Relaxed crystal structures

Ho2O2Se (P-3m1), relaxed in PBE:
{"group": "P-3m1", "cell": {"a": 3.823, "c": 6.801}, "sites": [["Ho", "2d", "1/3", "2/3", 0.2914], ["O", "2d", "1/3", "2/3", 0.6257], ["Se", "1a", 0, 0, 0]]}

HoRhO3 (Pnma), relaxed in PBE:
{"group": "Pbnm", "cell": {"a": 5.244, "b": 5.777, "c": 7.612}, "sites": [["Ho", "4c", 0.9683, 0.0857, 0.25], ["Rh", "4b", 0.5, 0, 0], ["O", "4c", 0.1367, 0.4469, 0.25], ["O", "8d", 0.6766, 0.31, 0.0636]]}

HoCoO3 (Pnma), relaxed in PBE:
{"group": "Pbnm", "cell": {"a": 5.123, "b": 5.496, "c": 7.372}, "sites": [["Ho", "4c", 0.9775, 0.077, 0.25], ["Co", "4b", 0.5, 0, 0], ["O", "4c", 0.1049, 0.4695, 0.25], ["O", "8d", 0.6899, 0.3027, 0.0518]]}

Co2O3 (R-3c), no spin, relaxed in PBE:
{"group": "R-3c", "cell": {"a": 4.801, "c": 13.018}, "sites": [["Co", "12c", 0, 0, 0.3485], ["O", "18e", 0.3022, 0, 0.25]]}

HoPtSb (F-43m), relaxed in PBE:
{"group": "F-43m", "cell": {"a": 6.595}, "sites": [["Ho", "4a", 0, 0, 0], ["Sb", "4b", 0.5, 0.5, 0.5], ["Pt", "4c", 0.25, 0.25, 0.25]]}

Ho3Au3Sb4 (I-43d), relaxed in PBE:
{"group": "I-43d", "cell": {"a": 9.912}, "sites": [["Ho", "12a", 0.375, 0, 0.25], ["Au", "12b", 0.875, 0, 0.25], ["Sb", "16c", 0.0896, 0.0896, 0.0896]]}

LiHoPtSn (F-43m), relaxed in PBE:
{"group": "F-43m", "cell": {"a": 6.712}, "sites": [["Ho", "4a", 0, 0, 0], ["Sn", "4b", 0.5, 0.5, 0.5], ["Pt", "4c", 0.25, 0.25, 0.25], ["Li", "4d", 0.75, 0.75, 0.75]]}

HoWN3 (Pnma), relaxed in PBE:
{"group": "Pbnm", "cell": {"a": 5.429, "b": 5.637, "c": 7.771}, "sites": [["Ho", "4c", 0.9883, 0.061, 0.25], ["W", "4b", 0.5, 0, 0], ["N", "4c", 0.0936, 0.4763, 0.25], ["N", "8d", 0.7009, 0.2987, 0.0493]]}

HoWN3 (C2/c), no spin, relaxed in PBE:
{"group": "C2/c", "cell": {"a": 11.157, "b": 9.578, "c": 6.279, "beta": 112.38}, "sites": [["Ho", "4e", 0, 0.9095, 0.25], ["Ho", "4e", 0, 0.2868, 0.25], ["W", "8f", 0.2907, 0.0893, 0.2765], ["N", "8f", 0.1105, 0.1085, 0.1548], ["N", "8f", 0.3699, 0.2559, 0.3393], ["N", "8f", 0.3551, -0.0137, 1.0763]]}

HoCrN3 (C2/c), relaxed in PBE:
{"group": "C2/c", "cell": {"a": 10.254, "b": 9.328, "c": 5.864, "beta": 108.57}, "sites": [["Ho", "4e", 0, 0.9109, 0.25], ["Ho", "4e", 0, 0.3277, 0.25], ["Cr", "8f", 0.2898, 0.0903, 0.2521], ["N", "8f", 0.1152, 0.1143, 0.1577], ["N", "8f", 0.3668, 0.2422, 0.3499], ["N", "8f", 0.3522, 0.023, 0.0102]]}

HoZnPO (R-3m), relaxed in PBE:
{"group": "R-3m", "cell": {"a": 3.883, "c": 30.313}, "sites": [["Ho", "6c", 0, 0, 0.3795], ["Zn", "6c", 0, 0, 0.1963], ["P", "6c", 0, 0, 0.1114], ["O", "6c", 0, 0, 0.3055]]}

CsHo2CuSe4 (Cmcm), relaxed in PBE:
{"group": "Cmcm", "cell": {"a": 4.152, "b": 14.612, "c": 14.476}, "sites": [["Cs", "4c", 0, 0.1092, 0.25], ["Ho", "8f", 0, 0.3666, 0.0631], ["Cu", "4c", 0, 0.8336, 0.25], ["Se", "8f", 0, 0.2572, 0.6054], ["Se", "4c", 0, 0.4227, 0.25], ["Se", "4a", 0, 0, 0]]}

Y4OsBr4 (C2/c), no spin, relaxed in PBE:
{"group": "C2/c", "cell": {"a": 12.786, "b": 12.608, "c": 6.575, "beta": 90.82}, "sites": [["Os", "4e", 0, -0.0048, 0.25], ["Y", "8f", 0.1727, 0.0754, 0.0094], ["Y", "8f", -0.0749, 0.1744, 0.01], ["Br", "8f", 0.1178, 0.3012, 0.0902], ["Br", "8f", 0.3009, -0.1126, -0.0924]]}

Ho4OsBr4 (C2/c), relaxed in PBE:
{"group": "C2/c", "cell": {"a": 12.749, "b": 12.57, "c": 6.523, "beta": 90.77}, "sites": [["Os", "4e", 0, -0.0046, 0.25], ["Ho", "8f", 0.1717, 0.0752, 0.0088], ["Ho", "8f", -0.0746, 0.1735, 0.0097], ["Br", "8f", 0.1175, 0.3007, 0.0879], ["Br", "8f", 0.3006, -0.1123, -0.0903]]}
